Relaxed structures: I-42m Cu2CdGeSe4(001) on P63/mmc MoSe2(0001)

3 cells of Cu2CdGeSe4(001) on 10 of MoSe2(0001), with [010] along [1-100]; the film is strained by −0.4% and −4.1% in the plane and +3.2% along its normal. The learned potential PET-MAD placed the film on the substrate, for up to three pairs of terminations. DFT then relaxed up to 6 Å on each side of the interface, with the rest of the substrate held and the rest of the film rigid, and the same atoms of each slab alone.

The interface (12 Cd, 24 Cu, 12 Ge, 40 Mo and 128 Se atoms), relaxed in r2SCAN+rVV10:
216
Lattice="0 5.733 0 -16.5498 0 0 0 0 60.48" pbc="T T F"
Se -14.89 0.955 7.039
Se -11.58 0.955 7.039
Se -8.27 0.955 7.039
Se -4.96 0.955 7.039
Se -1.65 0.955 7.039
Se -16.545 3.822 7.039
Se -13.235 3.822 7.039
Se -9.925 3.822 7.039
Se -6.615 3.822 7.039
Se -3.305 3.822 7.039
Mo -16.547 1.91 8.693
Mo -13.237 1.91 8.693
Mo -9.927 1.91 8.693
Mo -6.617 1.91 8.693
Mo -3.307 1.91 8.693
Mo -14.892 4.777 8.693
Mo -11.582 4.777 8.693
Mo -8.272 4.777 8.693
Mo -4.962 4.777 8.693
Mo -1.652 4.777 8.693
Se -14.892 0.954 10.342
Se -11.582 0.954 10.342
Se -8.273 0.954 10.342
Se -4.963 0.954 10.342
Se -1.653 0.954 10.342
Se -16.547 3.821 10.342
Se -13.237 3.821 10.342
Se -9.928 3.821 10.342
Se -6.617 3.821 10.342
Se -3.308 3.821 10.342
Se -13.24 1.911 13.627
Se -9.93 1.911 13.627
Se -6.62 1.911 13.627
Se -3.31 1.911 13.627
Se 0 1.911 13.627
Se -14.895 4.777 13.627
Se -11.585 4.777 13.627
Se -8.275 4.777 13.627
Se -4.965 4.777 13.627
Se -1.655 4.777 13.627
Mo -14.895 0.956 15.286
Mo -11.585 0.956 15.286
Mo -8.275 0.956 15.286
Mo -4.965 0.956 15.286
Mo -1.655 0.956 15.286
Mo -13.24 3.822 15.286
Mo -9.93 3.822 15.286
Mo -6.62 3.822 15.286
Mo -3.31 3.822 15.286
Mo 0 3.822 15.286
Se -13.24 1.911 16.946
Se -9.93 1.911 16.946
Se -6.62 1.911 16.946
Se -3.31 1.911 16.946
Se 0 1.911 16.946
Se -14.895 4.777 16.946
Se -11.585 4.777 16.946
Se -8.275 4.777 16.946
Se -4.965 4.777 16.946
Se -1.655 4.777 16.946
Se -14.895 0.956 20.19
Se -11.585 0.956 20.19
Se -8.275 0.956 20.19
Se -4.965 0.956 20.19
Se -1.655 0.956 20.19
Se -13.24 3.822 20.19
Se -9.93 3.822 20.19
Se -6.62 3.822 20.19
Se -3.31 3.822 20.19
Se 0 3.822 20.19
Mo -13.24 1.911 21.849
Mo -9.93 1.911 21.849
Mo -6.62 1.911 21.849
Mo -3.31 1.911 21.849
Mo 0 1.911 21.849
Mo -14.895 4.777 21.849
Mo -11.585 4.777 21.849
Mo -8.275 4.777 21.849
Mo -4.965 4.777 21.849
Mo -1.655 4.777 21.849
Se -14.895 0.956 23.508
Se -11.585 0.956 23.508
Se -8.275 0.956 23.508
Se -4.965 0.956 23.508
Se -1.655 0.956 23.508
Se -13.24 3.822 23.508
Se -9.93 3.822 23.508
Se -6.62 3.822 23.508
Se -3.31 3.822 23.508
Se 0 3.822 23.508
Se -11.584 4.808 26.748
Se -4.964 4.801 26.749
Se -16.545 1.924 26.767
Se -13.243 1.931 26.753
Se -9.924 1.94 26.763
Se -6.62 1.926 26.76
Se -3.305 1.929 26.756
Se -14.898 4.793 26.753
Se -8.271 4.805 26.752
Se -1.649 4.799 26.751
Mo -14.887 0.965 28.418
Mo -11.588 0.987 28.407
Mo -8.273 0.973 28.421
Mo -4.962 0.975 28.414
Mo -1.653 0.971 28.416
Mo -13.239 3.843 28.407
Mo -6.617 3.841 28.409
Mo -3.307 3.847 28.403
Mo -0.001 3.838 28.417
Mo -9.928 3.859 28.409
Se -16.533 1.916 30.085
Se -13.238 1.935 30.078
Se -6.614 1.926 30.079
Se -3.31 1.946 30.071
Se -9.939 1.953 30.076
Se -14.893 4.779 30.066
Se -11.588 4.819 30.053
Se -8.263 4.789 30.07
Se -4.961 4.798 30.06
Se -1.662 4.798 30.067
Cu -16.003 1.933 32.606
Cu -10.305 1.974 32.588
Cu -4.864 1.962 32.993
Se -3.473 0.218 33.233
Se -14.522 0.305 33.246
Se -8.989 0.23 33.274
Se -11.753 3.623 33.258
Se -6.274 3.688 33.252
Se -0.738 3.71 33.251
Cd -7.631 1.954 34.736
Cd -2.089 1.958 34.701
Cd -13.136 1.958 34.755
Ge -15.885 4.845 34.819
Ge -10.385 4.807 34.83
Ge -4.863 4.82 34.829
Se -11.666 0.421 36.325
Se -6.141 0.437 36.325
Se -0.638 0.442 36.315
Se -14.61 3.498 36.321
Se -9.085 3.48 36.33
Se -3.566 3.473 36.312
Cu -15.893 1.959 37.61
Cu -10.38 1.954 37.612
Cu -4.855 1.964 37.619
Cu -13.137 4.823 37.648
Cu -7.614 4.83 37.64
Cu -2.103 4.823 37.634
Se -14.414 0.638 38.935
Se -8.897 0.638 38.935
Se -3.381 0.638 38.935
Se -11.854 3.281 38.935
Se -6.338 3.281 38.935
Se -0.821 3.281 38.935
Ge -13.135 1.96 40.47
Ge -7.618 1.96 40.47
Ge -2.101 1.96 40.47
Cd -15.894 4.828 40.461
Cd -10.377 4.828 40.461
Cd -4.861 4.828 40.461
Se -11.852 0.635 42
Se -6.336 0.635 42
Se -0.819 0.635 42
Se -14.419 3.284 41.998
Se -8.902 3.284 41.998
Se -3.386 3.284 41.998
Cu -15.893 1.96 43.328
Cu -10.377 1.96 43.328
Cu -4.86 1.96 43.328
Cu -13.134 4.825 43.301
Cu -7.617 4.825 43.301
Cu -2.101 4.825 43.301
Se -14.613 0.414 44.63
Se -9.096 0.414 44.63
Se -3.58 0.414 44.63
Se -11.655 3.505 44.63
Se -6.139 3.505 44.63
Se -0.622 3.505 44.63
Cd -13.136 1.961 46.157
Cd -7.619 1.961 46.157
Cd -2.102 1.961 46.157
Ge -15.893 4.827 46.165
Ge -10.376 4.827 46.165
Ge -4.86 4.827 46.165
Se -11.661 0.417 47.693
Se -6.144 0.417 47.693
Se -0.627 0.417 47.693
Se -14.611 3.502 47.695
Se -9.094 3.502 47.695
Se -3.577 3.502 47.695
Cu -15.892 1.958 48.996
Cu -10.376 1.958 48.996
Cu -4.859 1.958 48.996
Cu -13.135 4.826 49.023
Cu -7.618 4.826 49.023
Cu -2.102 4.826 49.023
Se -14.422 0.619 50.311
Se -8.906 0.619 50.311
Se -3.389 0.619 50.311
Se -11.85 3.299 50.31
Se -6.333 3.299 50.31
Se -0.817 3.299 50.31
Ge -13.134 1.958 51.826
Ge -7.617 1.958 51.826
Ge -2.101 1.958 51.826
Cd -15.897 4.825 51.917
Cd -10.38 4.825 51.917
Cd -4.864 4.825 51.917
Se -11.731 0.832 53.395
Se -6.214 0.832 53.395
Se -0.698 0.832 53.395
Se -14.527 3.096 53.395
Se -9.01 3.096 53.395
Se -3.494 3.096 53.395
Cu -13.13 4.831 53.438
Cu -7.614 4.831 53.438
Cu -2.097 4.831 53.438

The strained slab of I-42m Cu2CdGeSe4(001) alone (12 Cd, 24 Cu, 12 Ge and 48 Se atoms), relaxed in r2SCAN+rVV10:
96
Lattice="0 5.733 0 -16.5498 0 0 0 0 33.6" pbc="T T F"
Se -14.491 0.229 6.712
Se -8.975 0.229 6.712
Se -3.458 0.229 6.712
Cu -15.896 1.96 6.651
Cu -10.379 1.96 6.652
Cu -4.862 1.96 6.652
Se -11.779 3.694 6.712
Se -6.263 3.694 6.712
Se -0.746 3.695 6.712
Cd -13.133 1.96 8.213
Cd -7.616 1.959 8.213
Cd -2.099 1.959 8.212
Ge -15.892 4.826 8.291
Ge -10.375 4.826 8.292
Ge -4.858 4.826 8.292
Se -11.659 0.432 9.805
Se -6.143 0.432 9.805
Se -0.626 0.432 9.805
Se -14.607 3.487 9.804
Se -9.09 3.487 9.805
Se -3.573 3.487 9.804
Cu -15.891 1.959 11.097
Cu -10.374 1.959 11.097
Cu -4.857 1.96 11.097
Cu -13.133 4.826 11.123
Cu -7.616 4.826 11.123
Cu -2.1 4.826 11.123
Se -14.414 0.636 12.42
Se -8.897 0.636 12.42
Se -3.381 0.636 12.42
Se -11.855 3.279 12.419
Se -6.338 3.279 12.419
Se -0.821 3.279 12.419
Cd -15.894 4.826 13.946
Cd -10.377 4.826 13.946
Cd -4.861 4.826 13.946
Ge -13.135 1.959 13.954
Ge -7.618 1.959 13.954
Ge -2.102 1.959 13.954
Se -11.852 0.634 15.484
Se -6.336 0.634 15.484
Se -0.819 0.634 15.484
Se -14.419 3.282 15.482
Se -8.902 3.282 15.482
Se -3.386 3.282 15.482
Cu -15.893 1.958 16.813
Cu -10.377 1.958 16.813
Cu -4.86 1.958 16.813
Cu -13.134 4.823 16.786
Cu -7.618 4.823 16.786
Cu -2.101 4.823 16.786
Se -14.613 0.412 18.114
Se -9.096 0.412 18.114
Se -3.58 0.412 18.114
Se -11.655 3.503 18.115
Se -6.139 3.503 18.115
Se -0.622 3.503 18.115
Cd -13.136 1.96 19.641
Cd -7.619 1.96 19.641
Cd -2.102 1.96 19.641
Ge -15.893 4.825 19.649
Ge -10.376 4.825 19.649
Ge -4.86 4.825 19.649
Se -11.661 0.416 21.177
Se -6.144 0.416 21.177
Se -0.628 0.416 21.177
Se -14.611 3.5 21.179
Se -9.094 3.5 21.179
Se -3.578 3.5 21.179
Cu -15.893 1.956 22.481
Cu -10.376 1.956 22.481
Cu -4.859 1.956 22.481
Cu -13.135 4.824 22.508
Cu -7.618 4.824 22.508
Cu -2.102 4.824 22.508
Se -14.422 0.617 23.795
Se -8.906 0.617 23.795
Se -3.389 0.617 23.795
Se -11.85 3.297 23.795
Se -6.333 3.297 23.795
Se -0.817 3.297 23.795
Ge -13.134 1.956 25.311
Ge -7.617 1.956 25.311
Ge -2.101 1.956 25.311
Cd -15.897 4.823 25.401
Cd -10.38 4.823 25.401
Cd -4.864 4.823 25.401
Se -11.731 0.83 26.879
Se -6.214 0.83 26.879
Se -0.698 0.83 26.879
Se -14.527 3.094 26.879
Se -9.01 3.094 26.879
Se -3.494 3.094 26.879
Cu -13.13 4.829 26.923
Cu -7.614 4.829 26.923
Cu -2.097 4.829 26.923
